Relaxed structures from a DFT study of these cases:
- bis(ethylcyclopentadienyl)ruthenium adsorbed on a full inhibitor layer of butylphosphonic acid (bound by BuPO3H2 + OH* → PC4H10O3* + H2O; 4.5 per nm²) on hydroxylated monoclinic ZrO2(-111), with 4.5 bridging OH per nm²
- the reaction [C4H10O3P]H* + Ru(EtCp)2 → [C4H10O3P]Ru(EtCp)* + EtCpH (Ru(EtCp)2 = bis(ethylcyclopentadienyl)ruthenium) at a full inhibitor layer of butylphosphonic acid (bound by BuPO3H2 + OH* → PC4H10O3* + H2O; 4.5 per nm²) on hydroxylated monoclinic ZrO2(-111), with 4.5 bridging OH per nm²
- the reaction O-H* + Ru(EtCp)2 → O-Ru(EtCp)* + EtCpH (Ru(EtCp)2 = bis(ethylcyclopentadienyl)ruthenium) at a full inhibitor layer of butylphosphonic acid (bound by BuPO3H2 + OH* → PC4H10O3* + H2O; 4.5 per nm²) on hydroxylated monoclinic ZrO2(-111), with 4.5 bridging OH per nm²
- bis(ethylcyclopentadienyl)ruthenium adsorbed on a full inhibitor layer of butylphosphonic acid (bound by BuPO3H2 + OH* → PC4H10O3* + H2O; 4.5 per nm²), less one molecule per cell, on hydroxylated monoclinic ZrO2(-111), with 4.5 bridging OH per nm²
- the reaction [C4H10O3P]H* + Ru(EtCp)2 → [C4H10O3P]Ru(EtCp)* + EtCpH (Ru(EtCp)2 = bis(ethylcyclopentadienyl)ruthenium) at a full inhibitor layer of butylphosphonic acid (bound by BuPO3H2 + OH* → PC4H10O3* + H2O; 4.5 per nm²), less one molecule per cell, on hydroxylated monoclinic ZrO2(-111), with 4.5 bridging OH per nm²
- the reaction O-H* + Ru(EtCp)2 → O-Ru(EtCp)* + EtCpH (Ru(EtCp)2 = bis(ethylcyclopentadienyl)ruthenium) at a full inhibitor layer of butylphosphonic acid (bound by BuPO3H2 + OH* → PC4H10O3* + H2O; 4.5 per nm²), less one molecule per cell, on hydroxylated monoclinic ZrO2(-111), with 4.5 bridging OH per nm²

They can include metastable forms and reference structures, such as a clean host or a free molecule. Learned potentials proposed many of the starting structures, and made any amorphous part.

A slab (C20H57O88P5Zr36), relaxed in r2SCAN+rVV10 with the first 45 atoms held:
206
Lattice="11.9703 0 0 -4.9808 11.1149 0 0 0 30" pbc="T T F"
H 0.136 2.003 6.001
H 6.455 5.707 6.001
H 0.808 9.414 6
H 7.439 2.711 6.131
H 1.79 6.416 6.131
H -3.862 10.115 6.135
O -0.314 2.757 6.399
O 6.005 6.461 6.4
O 0.357 10.167 6.4
O 7.946 3.331 6.665
O 2.297 7.037 6.664
O -3.355 10.739 6.665
O 10.665 0.424 7.316
O 5.014 4.129 7.315
O -0.636 7.834 7.316
O 4.149 0.677 7.63
O 8.146 0.699 7.563
Zr 9.684 2.355 7.648
O -1.501 4.382 7.631
O 2.496 4.404 7.561
Zr 4.033 6.059 7.648
O -3.155 8.109 7.562
O 4.819 8.087 7.63
Zr -1.617 9.764 7.648
Zr 3.741 2.632 8.046
Zr -1.91 6.337 8.046
Zr 4.411 10.042 8.046
Zr 6.226 0.108 8.101
Zr 0.575 3.813 8.1
Zr 6.894 7.518 8.101
O 1.751 2.014 8.175
O 8.07 5.719 8.178
O 2.42 9.424 8.178
Zr 0.501 0.4 8.405
Zr 6.821 4.106 8.405
Zr 1.17 7.811 8.405
O 5.89 2.14 8.743
O 0.24 5.845 8.743
O 6.559 9.55 8.743
O -0.659 2.231 9.026
O 5.661 5.936 9.027
O 0.01 9.641 9.027
O 8.57 3.07 9.241
O 2.919 6.775 9.241
O -2.731 10.48 9.241
O 3.808 3.033 9.991
O -1.842 6.727 9.987
O 4.472 10.437 9.976
O 6.681 0.198 10.324
O 1.027 3.905 10.318
O 7.352 7.604 10.314
O 0.236 0.309 10.536
O 6.566 4.025 10.545
O 0.913 7.723 10.545
Zr 5.536 2.05 10.878
Zr -0.103 5.755 10.891
Zr 6.217 9.446 10.863
O 4.251 0.466 11.023
O -1.407 4.167 11.034
O 4.905 7.87 11.012
Zr -0.273 2.337 11.127
Zr 8.622 3.552 11.237
Zr 6.055 6.058 11.152
Zr 0.407 9.75 11.162
Zr -2.668 10.953 11.241
Zr 2.968 7.248 11.262
O 9.746 1.736 11.426
O 4.106 5.442 11.436
O -1.536 9.148 11.423
Zr 8.442 0.146 11.575
Zr 2.8 3.871 11.595
Zr -2.829 7.562 11.591
O 1.805 1.876 11.796
O 8.127 5.585 11.848
O 2.452 9.272 11.868
O 7.304 2.005 12.101
O 1.663 5.686 12.1
O -3.97 9.39 12.068
O 5.14 10.253 12.434
O 4.53 2.902 12.495
O -1.119 6.598 12.491
O -0.172 2.817 13.174
O 6.141 6.565 13.17
O 0.451 10.22 13.209
O 8.94 3.683 13.418
O -2.298 11.104 13.429
O 3.303 7.353 13.472
O 8.076 0.059 13.681
O 2.467 3.749 13.723
O -3.176 7.504 13.707
O 0.163 0.18 13.86
Zr 1.478 1.72 13.878
Zr 7.876 5.506 13.958
Zr 2.188 9.164 14.004
O 6.55 3.934 14.21
O 0.885 7.571 14.172
Zr -3.61 9.523 14.242
Zr 7.68 2.079 14.251
Zr 2.045 5.759 14.333
Zr 5.195 10.75 14.431
Zr 4.604 3.41 14.503
Zr -1.092 7.068 14.564
O 5.778 1.507 14.701
Zr -1.335 3.641 14.655
O 0.133 5.08 14.676
Zr 5.032 7.374 14.725
O 6.465 8.922 14.676
O 9.703 1.658 14.773
Zr -0.563 10.945 14.828
O 4.119 5.379 14.915
O -1.596 9.091 14.966
O 3.231 1.738 15.099
O -2.367 5.459 15.063
O 3.953 9.178 15.095
O 6.88 6.264 15.692
O 1.128 9.955 15.685
O 0.641 1.925 15.878
H 3.042 1.757 16.044
O -3.507 10.652 16.121
O 7.98 2.902 16.409
O 1.963 6.284 16.414
O 10.998 0.014 16.493
H 1.5 10.206 16.535
P 0.455 0.574 16.63
O -0.486 6.989 16.667
O 4.765 3.13 16.783
O -1.523 3.425 16.783
O 5.118 7.311 16.94
O 4.311 0.588 17.029
P 6.391 6.514 17.13
H 9.985 0.798 17.28
P 0.734 6.364 17.323
H 6.961 2.081 17.36
P 9.167 2.837 17.386
H -0.296 4.413 17.418
H 5.62 4.484 17.434
H 2.938 8.723 17.392
H 8.634 6.871 17.635
H 7.729 8.368 17.556
P 4.873 1.856 17.652
O 9.372 1.367 17.865
O 0.408 4.917 17.886
O 6.189 5.164 17.892
O 6.38 1.641 18.042
C 7.712 7.357 17.983
H 0.504 9.143 18.156
H 2.638 10.281 18.171
C 2.67 9.197 18.34
C 0.791 0.891 18.368
H 1.853 0.663 18.491
H 0.66 1.966 18.533
H 8.847 4.794 18.626
C 1.288 8.731 18.801
C 8.851 3.734 18.897
C 1.122 7.21 18.862
H 2.967 2.267 18.953
H 4.73 9.291 18.973
C 4.026 2.166 19.202
H 7.043 10.14 19.177
H 10.88 0.343 19.261
H 7.852 3.492 19.265
H 4.368 4.287 19.314
H 2.008 6.721 19.279
C -0.034 0.097 19.377
C 3.776 8.92 19.351
H -1.048 3.502 19.488
H 0.287 6.948 19.52
C 7.686 7.408 19.508
H 3.901 7.849 19.528
H -2.148 7.501 19.65
H -2.914 9.066 19.613
H 4.125 1.263 19.815
H 1.101 9.136 19.802
C 9.929 3.446 19.946
H 7.594 6.395 19.914
H 6.806 7.96 19.855
C 4.471 3.412 19.961
C -3.009 8.06 20.037
H 5.533 3.341 20.22
H 9.811 2.421 20.311
H 3.569 9.407 20.308
H -1.966 5.441 20.72
C 0.386 0.39 20.814
H 2.584 3.688 20.941
H 0.454 1.476 20.953
H -3.587 11.111 20.993
C 9.885 4.424 21.111
C 3.643 3.64 21.221
H 3.922 5.787 21.297
H 8.897 4.389 21.585
C -2.953 8.123 21.557
H 10.392 0.283 21.717
H -0.009 4.212 21.682
H 6.248 9.854 21.663
C 6.392 10.926 21.822
H 3.743 2.778 21.89
C 4.042 4.917 21.947
H -2.018 8.567 21.903
H -3.031 7.125 21.995
H -3.773 8.722 21.957
C -0.999 4.142 22.14
H 5.09 4.88 22.256
H -1.102 3.136 22.554
H 3.436 5.08 22.84
H 6.728 11.072 22.85
H -1.034 4.851 22.969

A slab (C34H75O88P5RuZr36), relaxed in r2SCAN+rVV10 with the first 45 atoms held:
239
Lattice="11.9703 0 0 -4.9808 11.1149 0 0 0 35" pbc="T T F"
H 0.136 2.003 6.001
H 6.455 5.707 6.001
H 0.808 9.414 6
H 7.439 2.711 6.131
H 1.79 6.416 6.131
H -3.862 10.115 6.135
O -0.314 2.757 6.399
O 6.005 6.461 6.4
O 0.357 10.167 6.4
O 7.946 3.331 6.665
O 2.297 7.037 6.664
O -3.355 10.739 6.665
O 10.665 0.424 7.316
O 5.014 4.129 7.315
O -0.636 7.834 7.316
O 4.149 0.677 7.63
O 8.146 0.699 7.563
Zr 9.684 2.355 7.648
O -1.501 4.382 7.631
O 2.496 4.404 7.561
Zr 4.033 6.059 7.648
O -3.155 8.109 7.562
O 4.819 8.087 7.63
Zr -1.617 9.764 7.648
Zr 3.741 2.632 8.046
Zr -1.91 6.337 8.046
Zr 4.411 10.042 8.046
Zr 6.226 0.108 8.101
Zr 0.575 3.813 8.1
Zr 6.894 7.518 8.101
O 1.751 2.014 8.175
O 8.07 5.719 8.178
O 2.42 9.424 8.178
Zr 0.501 0.4 8.405
Zr 6.821 4.106 8.405
Zr 1.17 7.811 8.405
O 5.89 2.14 8.743
O 0.24 5.845 8.743
O 6.559 9.55 8.743
O -0.659 2.231 9.026
O 5.661 5.936 9.027
O 0.01 9.641 9.027
O 8.57 3.07 9.241
O 2.919 6.775 9.241
O -2.731 10.48 9.241
O 3.81 3.042 9.996
O -1.844 6.725 9.986
O 4.469 10.443 9.976
O 6.687 0.203 10.314
O 1.032 3.9 10.324
O 7.347 7.604 10.312
O 0.239 0.318 10.537
O 6.565 4.026 10.546
O 0.915 7.715 10.541
Zr 5.534 2.049 10.885
Zr -0.101 5.747 10.883
Zr 6.213 9.45 10.865
O 4.24 0.472 10.984
O 4.905 7.868 11.022
O -1.4 4.167 11.051
Zr 0.41 9.741 11.11
Zr -0.258 2.336 11.156
Zr 8.619 3.559 11.239
Zr 6.054 6.053 11.161
Zr -2.679 10.966 11.239
Zr 2.972 7.241 11.265
O 9.753 1.744 11.44
O 4.106 5.436 11.449
O -1.533 9.155 11.433
Zr 8.442 0.157 11.581
Zr 2.803 3.85 11.613
Zr -2.844 7.573 11.584
O 1.814 1.876 11.83
O 8.117 5.595 11.857
O 2.461 9.268 11.859
O 7.308 2.01 12.106
O 1.662 5.673 12.115
O -3.982 9.397 12.066
O 5.146 10.27 12.432
O 4.523 2.872 12.521
O -1.121 6.606 12.475
O 0.507 10.329 13.095
O -0.123 2.836 13.201
O 6.135 6.558 13.188
O 8.935 3.717 13.406
O -2.32 11.095 13.406
O 3.297 7.359 13.471
O 8.074 0.067 13.694
O -3.19 7.516 13.695
O 2.467 3.738 13.762
O 0.183 0.188 13.91
Zr 1.562 1.73 13.977
Zr 7.856 5.506 13.985
Zr 2.195 9.19 13.992
O 0.885 7.611 14.131
O 6.519 3.934 14.186
Zr 7.687 2.113 14.276
Zr 2.042 5.77 14.321
Zr -3.639 9.531 14.267
Zr 5.195 10.765 14.433
Zr -1.114 7.099 14.503
Zr 4.583 3.361 14.556
Zr -1.332 3.663 14.609
Zr -0.554 10.996 14.617
O 9.713 1.679 14.737
O 0.132 5.139 14.71
Zr 5.015 7.366 14.728
O 6.441 8.916 14.68
O 5.825 1.482 14.762
O 4.085 5.369 14.93
O -1.606 9.137 14.913
O 3.332 1.687 15.139
O -2.349 5.507 15.058
O 3.94 9.178 15.081
O 6.911 6.297 15.742
O 0.962 9.909 15.68
O 0.683 1.863 15.938
H 0.549 9.122 16.073
O 8.102 3.193 16.242
O -3.607 10.558 16.237
O 1.953 6.357 16.427
O 10.898 0.046 16.498
H 3.344 1.48 16.559
O -0.421 7.301 16.602
P 0.381 0.535 16.68
O -1.376 3.418 16.715
O 4.992 3.292 16.913
O 5.066 7.288 16.925
P 6.37 6.55 17.16
H 2.958 8.734 17.223
H 9.838 0.956 17.278
P 9.207 3.037 17.269
H -0.322 4.592 17.322
P 0.714 6.565 17.294
H 5.75 4.457 17.458
O 3.583 1.325 17.565
H 7.517 8.525 17.731
O 9.252 1.571 17.831
H 2.75 4.398 17.838
H 8.557 7.118 17.81
O 0.214 5.193 17.899
H 2.777 10.345 17.864
O 6.217 5.229 17.959
P 4.299 2.615 18.107
C 7.567 7.493 18.097
C 2.764 9.286 18.142
H 0.601 9.415 18.12
H 9.273 5.107 18.295
C 0.546 0.88 18.442
H 0.325 1.947 18.551
H 1.603 0.743 18.659
C 2.995 3.737 18.674
C 9.058 4.108 18.69
C 1.393 8.94 18.704
H 4.844 9.227 18.688
H 2.098 3.134 18.834
C 1.132 7.437 18.816
H -1.381 10.666 19.049
H 10.581 0.269 19.143
H 8.036 4.132 19.056
C 3.879 8.996 19.133
H 1.997 6.928 19.246
H 6.792 10.116 19.223
O 5.2 2.252 19.271
C 11.625 0.073 19.383
H -0.895 3.708 19.372
H 3.906 7.939 19.413
H 0.283 7.238 19.481
C 7.38 7.412 19.612
H 3.762 5.504 19.661
H 1.324 9.377 19.706
H 7.754 0.687 19.8
C 10.064 3.743 19.785
C 3.315 4.543 19.939
H 7.335 6.361 19.917
H 6.415 7.852 19.892
H -3.414 9.157 20.048
H 3.765 9.59 20.047
H 9.851 2.734 20.15
H -2.511 7.663 20.074
C -1.396 10.869 20.108
H 2.464 1.708 20.248
H 6.923 3.167 20.187
H 1.248 5.115 20.186
C -3.469 8.112 20.365
H 4.071 4.016 20.529
H -1.427 5.662 20.619
C 2.979 0.904 20.746
C 7.339 1.102 20.709
C 2.075 4.756 20.803
C -0.122 0.4 20.859
C -1.929 4.742 20.939
H -0.012 1.486 20.975
C 7.288 2.576 21.023
H -0.262 9.179 21.001
Ru 5.093 0.998 21.12
C -0.806 10.102 21.131
H 1.75 3.777 21.178
H 9.005 5.028 21.152
H -4.163 11.073 21.2
H 8.265 2.961 21.338
H 9.775 0.407 21.481
H 2.599 6.697 21.604
H 5.575 9.952 21.631
C 5.732 11.028 21.747
C 7.045 0.377 21.87
C 8.325 8.038 21.875
H -0.239 3.918 22.019
C 2.315 5.704 21.968
H 2.232 10.436 22.033
C 3.157 0.83 22.15
H 5.547 4.532 22.081
C 6.307 2.552 22.166
C -1.277 4.203 22.205
H 8.294 7 22.217
H 7.39 8.513 22.182
H -2.83 8.539 22.402
C -1.033 10.767 22.379
H 10.17 3.312 22.565
H 3.129 5.35 22.608
H 1.423 5.817 22.59
H 10.911 0.112 22.804
C 6.41 1.283 22.789
C 5.833 3.799 22.841
H 2.706 2.78 22.859
H -1.283 4.942 23.01
H 1.458 1.588 23.132
C 2.545 1.743 23.165
H 7.817 4.629 23.179
H -0.692 10.417 23.342
H 4.935 3.59 23.43
C 6.911 4.405 23.746
H 6.065 1.025 23.78
H 6.564 5.333 24.203
H 7.184 3.711 24.545
C 3.038 1.532 24.589
H 4.112 1.708 24.67
H 2.835 0.516 24.933
H 2.538 2.218 25.272

A slab (C27H65O88P5RuZr36), relaxed in r2SCAN+rVV10 with the first 45 atoms held:
222
Lattice="11.9703 0 0 -4.9808 11.1149 0 0 0 35" pbc="T T F"
H 0.136 2.003 6.001
H 6.455 5.707 6.001
H 0.808 9.414 6
H 7.439 2.711 6.131
H 1.79 6.416 6.131
H -3.862 10.115 6.135
O -0.314 2.757 6.399
O 6.005 6.461 6.4
O 0.357 10.167 6.4
O 7.946 3.331 6.665
O 2.297 7.037 6.664
O -3.355 10.739 6.665
O 10.665 0.424 7.316
O 5.014 4.129 7.315
O -0.636 7.834 7.316
O 4.149 0.677 7.63
O 8.146 0.699 7.563
Zr 9.684 2.355 7.648
O -1.501 4.382 7.631
O 2.496 4.404 7.561
Zr 4.033 6.059 7.648
O -3.155 8.109 7.562
O 4.819 8.087 7.63
Zr -1.617 9.764 7.648
Zr 3.741 2.632 8.046
Zr -1.91 6.337 8.046
Zr 4.411 10.042 8.046
Zr 6.226 0.108 8.101
Zr 0.575 3.813 8.1
Zr 6.894 7.518 8.101
O 1.751 2.014 8.175
O 8.07 5.719 8.178
O 2.42 9.424 8.178
Zr 0.501 0.4 8.405
Zr 6.821 4.106 8.405
Zr 1.17 7.811 8.405
O 5.89 2.14 8.743
O 0.24 5.845 8.743
O 6.559 9.55 8.743
O -0.659 2.231 9.026
O 5.661 5.936 9.027
O 0.01 9.641 9.027
O 8.57 3.07 9.241
O 2.919 6.775 9.241
O -2.731 10.48 9.241
O 3.808 3.037 9.987
O -1.841 6.73 9.989
O 4.472 10.439 9.977
O 6.682 0.197 10.32
O 1.027 3.904 10.318
O 7.353 7.609 10.316
O 0.237 0.309 10.537
O 6.566 4.026 10.545
O 0.912 7.721 10.544
Zr 5.537 2.05 10.878
Zr -0.103 5.753 10.889
Zr 6.217 9.448 10.865
O 4.247 0.467 11.011
O -1.404 4.167 11.035
O 4.904 7.871 11.008
Zr -0.272 2.337 11.135
Zr 0.408 9.749 11.147
Zr 8.623 3.552 11.237
Zr 6.057 6.057 11.151
Zr -2.67 10.957 11.243
Zr 2.969 7.248 11.261
O 9.751 1.734 11.428
O 4.107 5.442 11.443
O -1.537 9.152 11.428
Zr 8.441 0.146 11.577
Zr 2.799 3.867 11.591
Zr -2.832 7.569 11.592
O 1.8 1.875 11.809
O 8.133 5.589 11.844
O 2.45 9.271 11.863
O 7.312 2.003 12.09
O 1.659 5.684 12.105
O -3.97 9.395 12.078
O 5.139 10.25 12.437
O 4.513 2.888 12.483
O -1.112 6.606 12.497
O -0.168 2.823 13.185
O 6.153 6.583 13.16
O 0.459 10.239 13.181
O 8.954 3.692 13.415
O -2.292 11.113 13.445
O 3.293 7.356 13.465
O 8.064 0.053 13.688
O 2.468 3.749 13.722
O -3.172 7.507 13.711
O 0.166 0.183 13.871
Zr 1.482 1.73 13.903
Zr 7.884 5.5 13.954
Zr 2.191 9.168 14.001
O 6.533 3.939 14.115
O 0.892 7.57 14.202
Zr 7.675 2.09 14.252
Zr 2.04 5.754 14.33
Zr -3.609 9.532 14.259
Zr 5.191 10.75 14.435
Zr 4.607 3.42 14.493
O 5.771 1.485 14.639
Zr -1.099 7.066 14.554
O 9.7 1.651 14.746
Zr -1.34 3.627 14.673
O 0.126 5.085 14.699
Zr 5.033 7.372 14.708
O 6.474 8.923 14.697
Zr -0.54 10.972 14.779
O 4.111 5.389 14.899
O -1.597 9.098 14.986
O 3.229 1.771 15.133
O -2.361 5.468 15.083
O 3.956 9.168 15.085
O 6.871 6.238 15.672
O 1.081 9.905 15.706
O 0.598 1.948 15.878
H 3.17 1.61 16.091
O -3.552 10.682 16.152
O 7.981 3.046 16.255
H 0.758 9.205 16.289
O 1.967 6.216 16.444
O 10.937 0.05 16.508
P 0.396 0.603 16.638
O 4.984 3.204 16.708
O -0.432 7.073 16.687
O 10.429 3.362 16.802
O 5.128 7.314 16.918
O 4.371 0.72 17.061
P 6.41 6.531 17.109
H 9.802 0.843 17.317
P 9.054 2.892 17.316
P 0.733 6.341 17.337
H -0.369 4.397 17.404
H 5.758 4.467 17.409
H 2.907 8.763 17.363
H 8.66 6.971 17.493
H 7.703 8.436 17.454
P 4.867 2.014 17.689
O 9.157 1.412 17.848
O 0.313 4.919 17.895
O 6.232 5.207 17.911
C 7.744 7.43 17.889
H 2.707 2.672 18.325
H 2.701 10.22 18.299
C 0.693 0.918 18.386
O 6.224 1.813 18.414
H 0.558 9.138 18.356
C 2.729 9.125 18.378
H 1.756 0.724 18.543
H 8.914 4.899 18.469
H 0.524 1.985 18.564
C 8.797 3.861 18.797
C 3.633 2.543 18.895
C 1.168 7.134 18.894
C 1.375 8.65 18.9
H 4.827 9.132 18.876
H 3.976 4.669 18.951
H 6.971 10.128 19.111
H 10.768 0.295 19.202
H 7.775 3.767 19.169
C 11.829 0.075 19.344
H 2.054 6.613 19.269
H 4.033 7.619 19.25
C 3.899 8.703 19.256
H -1.178 3.247 19.406
C 7.821 7.499 19.411
H -2.015 7.698 19.375
H -2.859 9.222 19.415
H 3.465 1.711 19.587
H 0.348 6.868 19.569
C 3.914 3.835 19.655
H 7.802 6.487 19.831
H 6.944 8.016 19.816
C -2.866 8.211 19.839
C 9.84 3.521 19.869
H 1.272 8.987 19.938
H 4.893 3.778 20.146
H 1.887 4.321 20.145
Ru 6.847 1.25 20.185
H -1.46 5.515 20.237
H 3.769 9.03 20.292
H 9.504 2.638 20.427
C 2.823 4.125 20.682
C 0.217 0.326 20.803
C -1.882 4.686 20.817
H 1.262 0.043 20.985
H 0.152 1.402 21.006
H 3.394 6.193 21.026
H 9.133 5.048 21.21
H 0.028 10.471 21.191
H 2.636 3.227 21.287
C -2.681 8.271 21.348
C 5.732 0.094 21.507
H 4.527 1.992 21.621
H 0.021 3.99 21.578
C 3.164 5.292 21.599
H -1.743 8.763 21.617
H 6.352 9.604 21.584
H 5.242 10.96 21.551
C 5.479 1.49 21.722
H 2.653 10.026 21.67
C 6.281 10.683 21.744
H 6.396 4.193 21.759
H -2.662 7.269 21.783
H -3.493 8.823 21.827
C 2.143 10.97 21.775
C -0.947 4.324 21.96
C 7.719 1.088 22.149
C 6.722 2.116 22.1
H 4.042 5.064 22.209
H 2.339 5.526 22.276
H 8.762 1.25 22.374
H 7.975 3.789 22.416
C 6.912 3.546 22.475
H -1.359 3.511 22.565
H -0.77 5.175 22.622
H 6.503 10.884 22.794
C 6.392 3.825 23.889
H 5.327 3.597 23.963
H 6.535 4.874 24.152
H 6.917 3.212 24.624
